Relaxed surfaces of IrSi2 (C2/m)

Miller indices refer to the conventional cell with roughly a = 7.2 Å, b = 4.1 Å, c = 6.9 Å, beta = 119.3°. A slab's termination, or an adsorbate's site, needn't be the most stable one. Unless it was free, the lattice is the bulk crystal's, which may come from another functional.

A (11-1) slab (6 Ir and 12 Si atoms), relaxed in RPBE:
18
Lattice="4.1994 0 0 0.8292 6.3453 0 0 0 23.3543" pbc="T T F"
Si 4.243 2.035 7.273
Si 3.039 5.189 7.624
Ir 2.13 1.222 8.193
Ir 0.965 4.038 8.396
Si 0.04 0.041 9.018
Si 3.043 3.207 9.326
Si 2.154 0.956 10.587
Si 0.945 4.129 10.862
Ir 0.039 0.131 11.575
Ir 3.047 2.952 11.779
Si 2.97 5.299 12.492
Si 0.931 2.127 12.767
Si 0.872 6.221 14.029
Si 3.045 3.042 14.337
Ir 2.949 5.391 14.959
Ir 0.956 1.861 15.161
Si 0.875 4.239 15.73
Si 3.042 1.048 16.082

A (11-1) slab with C added as an adsorbate (1 C, 12 Ir and 24 Si atoms), relaxed in RPBE with the first 24 atoms held:
37
Lattice="-3.3702 6.3453 0 -5.0286 -6.3453 0 0 0 23.3543" pbc="T T F"
Si -4.985 -4.31 6.023
Si -4.156 2.035 6.023
Si -6.189 -1.156 6.374
Si -1.989 -1.156 6.374
Ir -6.269 1.222 6.943
Ir -2.07 1.222 6.943
Ir -4.063 -2.308 7.146
Ir -3.234 4.038 7.146
Si -8.359 0.041 7.768
Si -4.159 0.041 7.768
Si -6.185 -3.138 8.076
Si -5.356 3.207 8.076
Si -6.245 0.956 9.337
Si -2.045 0.956 9.337
Si -4.084 -2.216 9.612
Si -3.255 4.129 9.612
Ir -4.99 -6.214 10.325
Ir -4.161 0.131 10.325
Ir -6.181 -3.394 10.529
Ir -5.352 2.952 10.529
Si -6.258 -1.046 11.242
Si -2.059 -1.046 11.242
Si -4.097 -4.219 11.517
Si -3.268 2.127 11.517
Si -8.301 -0.088 12.779
Si -4.125 -0.14 12.783
Si -6.11 -3.302 13.115
Si -5.329 3.018 13.081
Ir -6.314 -0.992 13.706
Ir -2.028 -0.96 13.689
Ir -3.218 1.859 13.911
Ir -3.993 -4.451 14.006
Si -3.354 4.201 14.47
Si -3.984 -2.087 14.719
Si -1.12 1.045 14.832
Si -5.268 0.97 15.019
C -5.138 -0.84 15.424

A (11-1) slab with CH3 added as an adsorbate (1 C, 3 H, 12 Ir and 24 Si atoms), relaxed in RPBE with the first 24 atoms held:
40
Lattice="-3.3702 6.3453 0 -5.0286 -6.3453 0 0 0 23.3543" pbc="T T F"
Si -4.985 -4.31 6.023
Si -4.156 2.035 6.023
Si -6.189 -1.156 6.374
Si -1.989 -1.156 6.374
Ir -6.269 1.222 6.943
Ir -2.07 1.222 6.943
Ir -4.063 -2.308 7.146
Ir -3.234 4.038 7.146
Si -8.359 0.041 7.768
Si -4.159 0.041 7.768
Si -6.185 -3.138 8.076
Si -5.356 3.207 8.076
Si -6.245 0.956 9.337
Si -2.045 0.956 9.337
Si -4.084 -2.216 9.612
Si -3.255 4.129 9.612
Ir -4.99 -6.214 10.325
Ir -4.161 0.131 10.325
Ir -6.181 -3.394 10.529
Ir -5.352 2.952 10.529
Si -6.258 -1.046 11.242
Si -2.059 -1.046 11.242
Si -4.097 -4.219 11.517
Si -3.268 2.127 11.517
Si -4.151 -0.102 12.793
Si -3.31 6.22 12.786
Si -6.163 -3.289 13.095
Si -5.34 3.04 13.132
Ir -2.07 -0.951 13.706
Ir -6.253 -0.944 13.715
Ir -4.057 -4.482 13.911
Ir -3.253 1.87 13.902
Si -4.137 -2.104 14.496
Si -3.311 4.244 14.523
Si -1.161 1.055 14.828
Si -5.375 1.033 14.993
C -5.225 0.983 16.892
H -4.343 0.399 17.188
H -6.128 0.533 17.329
H -5.107 2.008 17.275
